Relaxed crystal structures

CaHgTl (P-6m2), relaxed in PBEsol:
{"group": "P-6m2", "cell": {"a": 4.975, "c": 3.611}, "sites": [["Ca", "1a", 0, 0, 0], ["Tl", "1d", "1/3", "2/3", 0.5], ["Hg", "1f", "2/3", "1/3", 0.5]]}

CaHgCd (P-6m2), relaxed in r2SCAN:
{"group": "P-6m2", "cell": {"a": 4.934, "c": 3.61}, "sites": [["Ca", "1a", 0, 0, 0], ["Cd", "1d", "1/3", "2/3", 0.5], ["Hg", "1f", "2/3", "1/3", 0.5]]}

CaMgCd (Imma), relaxed in r2SCAN:
{"group": "Imma", "cell": {"a": 6.155, "b": 6.058, "c": 8.423}, "sites": [["Ca", "4e", 0, 0.25, 0.6222], ["Mg", "4a", 0, 0, 0], ["Cd", "4c", 0.25, 0.25, 0.25]]}

LiCaCd (Imma), relaxed in r2SCAN:
{"group": "Imma", "cell": {"a": 6.067, "b": 5.846, "c": 8.515}, "sites": [["Ca", "4e", 0, 0.25, 0.6219], ["Li", "4a", 0, 0, 0], ["Cd", "4c", 0.25, 0.25, 0.25]]}

CaMgCd (P-6m2), relaxed in r2SCAN:
{"group": "P-6m2", "cell": {"a": 5.074, "c": 3.643}, "sites": [["Ca", "1a", 0, 0, 0], ["Cd", "1d", "1/3", "2/3", 0.5], ["Mg", "1f", "2/3", "1/3", 0.5]]}

CaMgCd (Amm2), relaxed in r2SCAN:
{"group": "Amm2", "cell": {"a": 9.774, "b": 6.101, "c": 10.487}, "sites": [["Ca", "4c", 0.1966, 0, 0.6667], ["Ca", "4c", 0.3152, 0, 0.3345], ["Cd", "4c", 0.2493, 0, 0.0011], ["Mg", "2a", 0, 0, 0.1684], ["Mg", "4d", 0, 0.2505, 0.9176], ["Mg", "2b", 0.5, 0, 0.8402], ["Cd", "4e", 0.5, 0.2546, 0.091]]}

LiCaHg (P-6m2), relaxed in PBEsol:
{"group": "P-6m2", "cell": {"a": 4.685, "c": 3.849}, "sites": [["Ca", "1a", 0, 0, 0], ["Li", "1d", "1/3", "2/3", 0.5], ["Hg", "1f", "2/3", "1/3", 0.5]]}

LiCaHg (P-6m2), relaxed in r2SCAN:
{"group": "P-6m2", "cell": {"a": 4.69, "c": 3.97}, "sites": [["Ca", "1a", 0, 0, 0], ["Li", "1d", "1/3", "2/3", 0.5], ["Hg", "1f", "2/3", "1/3", 0.5]]}

LiCaHg (Imm2), relaxed in PBEsol:
{"group": "Imm2", "cell": {"a": 4.733, "b": 7.603, "c": 7.941}, "sites": [["Li", "4d", 0, 0.1917, 0], ["Ca", "2a", 0, 0, 0.3851], ["Ca", "2b", 0, 0.5, 0.2828], ["Hg", "4d", 0, 0.2957, 0.6718]]}

LiCaCd (Imm2), relaxed in PBEsol:
{"group": "Imm2", "cell": {"a": 4.853, "b": 7.623, "c": 8.072}, "sites": [["Li", "4d", 0, 0.1877, 0], ["Ca", "2a", 0, 0, 0.3923], ["Ca", "2b", 0, 0.5, 0.2791], ["Cd", "4d", 0, 0.3081, 0.6735]]}

LiCaCd (Imm2), relaxed in r2SCAN:
{"group": "Imm2", "cell": {"a": 4.91, "b": 7.782, "c": 8.113}, "sites": [["Li", "4d", 0, 0.1874, 0], ["Ca", "2a", 0, 0, 0.3933], ["Ca", "2b", 0, 0.5, 0.2791], ["Cd", "4d", 0, 0.3099, 0.6736]]}

LiCaCd (Imma), relaxed in PBEsol:
{"group": "Imma", "cell": {"a": 5.994, "b": 5.78, "c": 8.379}, "sites": [["Ca", "4e", 0, 0.25, 0.6222], ["Li", "4a", 0, 0, 0], ["Cd", "4c", 0.25, 0.25, 0.25]]}

LiCaCd (Cmcm), relaxed in r2SCAN:
{"group": "Cmcm", "cell": {"a": 6.149, "b": 10.274, "c": 9.523}, "sites": [["Li", "4a", 0, 0, 0], ["Li", "4c", 0, 0.1653, 0.25], ["Cd", "8g", 0.2508, 0.9128, 0.25], ["Ca", "8f", 0, 0.6638, 0.0634]]}

LiCaCd (Cmcm), relaxed in r2SCAN:
{"group": "Cmcm", "cell": {"a": 5.814, "b": 10.448, "c": 9.846}, "sites": [["Cd", "4a", 0, 0, 0], ["Cd", "4c", 0, 0.1733, 0.25], ["Li", "8g", 0.2427, 0.9197, 0.25], ["Ca", "8f", 0, 0.6696, 0.0581]]}
